Relaxed surfaces of Y2Ni3Ga (P63/mmc)

Miller indices refer to the conventional cell with roughly a = 5.2 Å, c = 8.2 Å. A slab's termination, or an adsorbate's site, needn't be the most stable one. Unless it was free, the lattice is the bulk crystal's, which may come from another functional.

A (10-12) slab with N added as an adsorbate (6 Ga, 1 N, 18 Ni and 12 Y atoms), relaxed in RPBE with the first 23 atoms held:
37
Lattice="5.3225 0 0 0 12.3853 0 0 0 24.248" pbc="T T F"
Y 0 3.157 6.581
Y 2.661 9.968 7.075
Ni 1.284 0.215 7.202
Ni 4.038 0.215 7.202
Ni 0 5.767 7.581
Ga 0 8.275 7.668
Ga 2.661 2.186 7.823
Y 2.661 6.508 8.112
Ni 0 10.753 8.262
Ni 1.306 3.981 8.892
Ni 4.016 3.981 8.892
Y 0 1.331 9.314
Y 2.661 11.899 9.554
Ni 1.39 9.065 9.696
Ni 3.933 9.065 9.696
Y 0 6.338 10.162
Ni 2.661 2.317 10.541
Ga 2.661 4.854 10.874
Ga 0 11.047 10.874
Ni 2.661 7.39 11.207
Y 0 3.37 11.586
Ni 1.39 0.643 12.052
Ni 3.933 0.643 12.052
Y 2.657 10.327 12.346
Y 0.008 8.421 12.43
Ni 1.322 5.752 12.837
Ni 4.103 5.748 12.851
Ni 0 11.299 13.486
Y 2.77 3.443 13.754
Ga 2.687 7.53 13.905
Ga 4.972 1.324 14.108
Ni 0.191 3.823 14.311
Ni 1.285 9.469 14.593
Ni 4.054 9.472 14.596
Y 2.238 0.17 14.807
N 1.251 2.207 14.855
Y 0.035 6.543 15.15

A (10-12) slab with N added as an adsorbate (6 Ga, 1 N, 18 Ni and 12 Y atoms), relaxed in RPBE with the first 23 atoms held:
37
Lattice="5.3225 0 0 0 12.3853 0 0 0 24.248" pbc="T T F"
Y 0 3.157 6.581
Y 2.661 9.968 7.075
Ni 1.284 0.215 7.202
Ni 4.038 0.215 7.202
Ni 0 5.767 7.581
Ga 0 8.275 7.668
Ga 2.661 2.186 7.823
Y 2.661 6.508 8.112
Ni 0 10.753 8.262
Ni 1.306 3.981 8.892
Ni 4.016 3.981 8.892
Y 0 1.331 9.314
Y 2.661 11.899 9.554
Ni 1.39 9.065 9.696
Ni 3.933 9.065 9.696
Y 0 6.338 10.162
Ni 2.661 2.317 10.541
Ga 2.661 4.854 10.874
Ga 0 11.047 10.874
Ni 2.661 7.39 11.207
Y 0 3.37 11.586
Ni 1.39 0.643 12.052
Ni 3.933 0.643 12.052
Y 2.661 10.213 12.206
Y 0 8.35 12.563
Ni 1.29 5.691 12.848
Ni 4.033 5.691 12.848
Ni 0 11.392 13.464
Y 2.661 3.196 13.602
Ga 2.661 7.475 13.847
Ga 0 1.446 14.085
Ni 0 3.89 14.137
Ni 1.454 9.628 14.685
Ni 3.869 9.628 14.685
Y 2.661 12.229 14.699
N 0 8.561 14.966
Y 0 6.476 15.292

A (10-12) slab (6 Ga, 18 Ni and 12 Y atoms), relaxed in RPBE with the first 23 atoms held:
36
Lattice="5.3225 0 0 0 12.3853 0 0 0 24.248" pbc="T T F"
Y 0 3.157 6.581
Y 2.661 9.968 7.075
Ni 1.284 0.215 7.202
Ni 4.038 0.215 7.202
Ni 0 5.767 7.581
Ga 0 8.275 7.668
Ga 2.661 2.186 7.823
Y 2.661 6.508 8.112
Ni 0 10.753 8.262
Ni 1.306 3.981 8.892
Ni 4.016 3.981 8.892
Y 0 1.331 9.314
Y 2.661 11.899 9.554
Ni 1.39 9.065 9.696
Ni 3.933 9.065 9.696
Y 0 6.338 10.162
Ni 2.661 2.317 10.541
Ga 2.661 4.854 10.874
Ga 0 11.047 10.874
Ni 2.661 7.39 11.207
Y 0 3.37 11.586
Ni 1.39 0.643 12.052
Ni 3.933 0.643 12.052
Y 2.662 10.197 12.197
Y 0.001 8.378 12.432
Ni 1.306 5.73 12.856
Ni 4.017 5.73 12.856
Ni 0 11.346 13.491
Y 2.661 3.205 13.643
Ga 2.661 7.523 13.925
Ga 0 1.439 14.085
Ni 0 3.953 14.167
Ni 1.283 9.494 14.546
Ni 4.039 9.493 14.546
Y 2.662 12.133 14.674
Y 0 6.56 15.17
